Relaxed structures: P-3m1 Co2AlSi2(0001) on P63/mmc Ti(0001)

4 cells of Co2AlSi2(0001) on 7 of Ti(0001), with [2-1-10] along [5-4-10]; the film is strained by −0.2% and −0.2% in the plane and +0.3% along its normal. The learned potential PET-MAD placed the film on the substrate, for up to three pairs of terminations. DFT then relaxed up to 6 Å on each side of the interface, with the rest of the substrate held and the rest of the film rigid, and the same atoms of each slab alone.

The interface (12 Al, 24 Co, 24 Si and 35 Ti atoms), relaxed in r2SCAN+rVV10:
95
Lattice="-1.465 7.6124 0 -5.86 -5.0749 0 0 0 38.4" pbc="T T F"
Ti -5.869 -1.69 7.628
Ti -2.939 -1.69 7.628
Ti -4.404 0.847 7.628
Ti -1.474 0.847 7.628
Ti -5.869 3.385 7.628
Ti -2.939 3.385 7.628
Ti -1.474 5.922 7.628
Ti -5.86 -3.384 9.799
Ti -4.395 -0.847 9.799
Ti -1.465 -0.847 9.799
Ti -5.86 1.691 9.799
Ti -2.93 1.691 9.799
Ti -4.395 4.228 9.799
Ti -1.465 4.228 9.799
Ti -5.86 -1.692 12.159
Ti -2.93 -1.692 12.159
Ti -4.395 0.846 12.159
Ti -1.465 0.846 12.159
Ti -5.86 3.383 12.159
Ti -2.93 3.383 12.159
Ti -1.465 5.921 12.159
Ti -5.801 1.503 14.303
Ti -4.265 4.295 14.309
Ti -5.924 -3.372 14.417
Ti -1.463 4.243 14.364
Ti -2.89 1.775 14.494
Ti -4.377 -0.943 14.615
Ti -1.461 -0.807 14.609
Ti -5.712 3.142 16.201
Ti -3.125 3.858 16.749
Ti -6.396 -1.885 16.765
Ti -6.941 0.767 16.771
Ti -4.016 0.867 16.846
Ti -1.097 0.53 17.243
Ti -3.735 -1.967 17.265
Si -5.347 -0.361 18.63
Si -2.414 2.217 18.615
Si -6.102 3.504 18.612
Si -3.067 5.964 18.596
Co -6.048 -2.466 19.35
Co -3.106 0.053 19.296
Co -6.79 1.388 19.326
Co -3.893 3.892 19.33
Al -4.583 1.762 20.131
Al -1.665 4.314 20.1
Al -3.856 -2.028 20.197
Al -0.936 0.509 20.192
Co -5.331 -0.335 20.891
Co -2.402 2.205 20.887
Co -6.048 3.456 20.901
Co -3.114 5.999 20.898
Si -6.056 -2.459 21.733
Si -3.125 0.082 21.724
Si -6.782 1.349 21.732
Si -3.855 3.881 21.729
Si -5.319 -0.343 23.139
Si -2.392 2.192 23.137
Si -6.05 3.458 23.14
Si -3.117 5.995 23.141
Co -6.05 -2.459 23.983
Co -3.12 0.079 23.983
Co -6.783 1.347 23.983
Co -3.853 3.885 23.983
Al -3.852 -2.036 24.729
Al -0.922 0.502 24.729
Al -4.585 1.77 24.729
Al -1.655 4.308 24.729
Co -5.317 -0.344 25.475
Co -2.387 2.193 25.475
Co -6.05 3.462 25.475
Co -3.12 5.999 25.475
Si -6.051 -2.457 26.308
Si -3.121 0.08 26.308
Si -6.783 1.349 26.308
Si -3.853 3.887 26.308
Si -5.319 -0.338 27.745
Si -2.389 2.2 27.745
Si -6.051 3.469 27.745
Si -3.121 6.006 27.745
Co -6.05 -2.451 28.537
Co -3.12 0.086 28.537
Co -6.783 1.355 28.537
Co -3.853 3.892 28.537
Al -3.853 -2.028 29.411
Al -0.923 0.509 29.411
Al -4.586 1.778 29.411
Al -1.656 4.315 29.411
Co -5.317 -0.337 30.085
Co -2.387 2.2 30.085
Co -6.049 3.469 30.085
Co -3.119 6.006 30.085
Si -6.052 -2.453 30.828
Si -3.122 0.085 30.828
Si -6.784 1.354 30.828
Si -3.854 3.891 30.828

The strained slab of P-3m1 Co2AlSi2(0001) alone (12 Al, 24 Co and 24 Si atoms), relaxed in r2SCAN+rVV10:
60
Lattice="-1.465 7.6124 0 -5.86 -5.0749 0 0 0 25.6" pbc="T T F"
Si -5.269 -0.371 6.676
Si -2.339 2.166 6.676
Si -6.002 3.435 6.676
Si -3.072 5.972 6.676
Co -6.003 -2.488 7.428
Co -3.073 0.05 7.428
Co -6.736 1.319 7.428
Co -3.806 3.856 7.428
Al -3.805 -2.064 8.121
Al -0.875 0.473 8.121
Al -4.538 1.742 8.121
Al -1.608 4.279 8.121
Co -5.27 -0.372 8.974
Co -2.34 2.166 8.974
Co -6.003 3.434 8.974
Co -3.073 5.972 8.974
Si -6.003 -2.487 9.783
Si -3.073 0.051 9.783
Si -6.735 1.32 9.783
Si -3.805 3.857 9.783
Si -5.272 -0.374 11.202
Si -2.342 2.163 11.202
Si -6.004 3.432 11.202
Si -3.074 5.969 11.202
Co -6.005 -2.488 12.054
Co -3.075 0.049 12.054
Co -6.737 1.318 12.054
Co -3.807 3.855 12.054
Al -3.807 -2.066 12.8
Al -0.877 0.472 12.8
Al -4.539 1.741 12.8
Al -1.609 4.278 12.8
Co -5.272 -0.374 13.546
Co -2.342 2.164 13.546
Co -6.004 3.432 13.546
Co -3.074 5.97 13.546
Si -6.005 -2.487 14.38
Si -3.075 0.051 14.38
Si -6.738 1.32 14.38
Si -3.808 3.857 14.38
Si -5.273 -0.367 15.816
Si -2.344 2.17 15.816
Si -6.006 3.439 15.816
Si -3.076 5.976 15.816
Co -6.005 -2.481 16.608
Co -3.075 0.057 16.608
Co -6.737 1.326 16.608
Co -3.807 3.863 16.608
Al -3.808 -2.058 17.482
Al -0.878 0.48 17.482
Al -4.54 1.748 17.482
Al -1.61 4.286 17.482
Co -5.271 -0.367 18.156
Co -2.341 2.171 18.156
Co -6.004 3.44 18.156
Co -3.074 5.977 18.156
Si -6.006 -2.482 18.899
Si -3.076 0.055 18.899
Si -6.739 1.324 18.899
Si -3.809 3.862 18.899
